Relaxed point defects in SnAs2O7 (C2)

Each is one defect in a periodic cell, named by the atoms that it adds and removes. Nearby atoms may have rearranged, and its site needn't be the most stable one. Unless it was free, the lattice is the bulk crystal's, which may come from another functional.

One O vacancy (As16O55Sn8), relaxed in r2SCAN:
79
Lattice="4.6175 0 9.4652 6.8939 8.2101 0.05 -18.4054 0 -9.5651" pbc="T T T"
As -14.035 4.018 -7.693
As -10.58 8.166 -7.671
As -10.125 4.047 -6.78
As -6.625 8.142 -6.756
O -13.171 4.269 -6.284
O -13.305 1.481 -6.209
O -9.785 5.572 -6.201
O -10.732 3.022 -5.612
O -7.295 7.122 -5.596
Sn -12.637 2.85 -4.897
Sn -9.179 6.958 -4.864
O -7.649 2.995 -4.068
O -4.199 7.079 -4.041
O -8.697 0.182 -3.481
O -12 1.482 -3.543
O -8.586 5.576 -3.487
O -5.227 4.246 -3.437
As -8.234 4.052 -2.912
As -4.776 8.166 -2.92
O -9.746 3.297 -2.46
O -2.855 3.304 -2.453
O -6.296 7.399 -2.526
O 0.543 7.359 -2.449
As -11.27 4.034 -2.069
As -7.772 8.178 -2.083
As -4.365 4.056 -2.01
As -0.951 8.162 -2.012
O -10.847 0.169 -1.529
O -7.47 1.466 -1.486
O -7.376 4.249 -1.49
O -0.504 4.292 -1.467
O -4.07 0.105 -1.387
O -4.063 5.586 -1.429
O -4.958 2.987 -0.873
O -1.54 7.11 -0.855
Sn -6.857 2.815 -0.092
Sn 0.005 2.876 -0.079
Sn 3.609 6.91 -0.106
Sn -3.436 6.971 -0.081
O -8.8 3.021 0.594
O -1.89 2.986 0.683
O -5.348 7.115 0.654
O -2.832 5.556 1.234
O -2.971 0.114 1.264
O -9.83 0.15 1.267
O -6.332 1.462 1.266
O 0.613 1.484 1.264
O -6.364 4.274 1.266
O 0.544 4.291 1.296
O 3.985 5.558 1.312
As 1.054 8.061 1.702
As -2.508 4.039 1.827
O 2.871 3.244 2.299
O -4.007 3.263 2.257
O -0.545 7.37 2.29
O 6.3 7.39 2.266
As 1.378 4.039 2.732
As 4.809 8.147 2.75
O -5.129 0.173 3.204
O -1.645 4.248 3.248
O 1.727 0.161 3.3
O -1.764 1.466 3.272
O 1.732 5.56 3.293
O 0.76 2.985 3.87
O 4.227 7.094 3.9
Sn -1.132 2.839 4.642
Sn 2.294 7.004 4.609
O 3.876 3.017 5.446
O 7.337 7.046 5.528
O -0.487 1.429 5.97
O 2.922 5.604 5.97
O 2.792 0.164 6.072
O 6.296 4.267 6.072
As 3.257 4.09 6.568
As 6.677 8.113 6.626
O 4.021 1.479 8.051
O 7.366 5.57 8.141
O 6.525 2.975 8.632
O 10.07 7.092 8.634
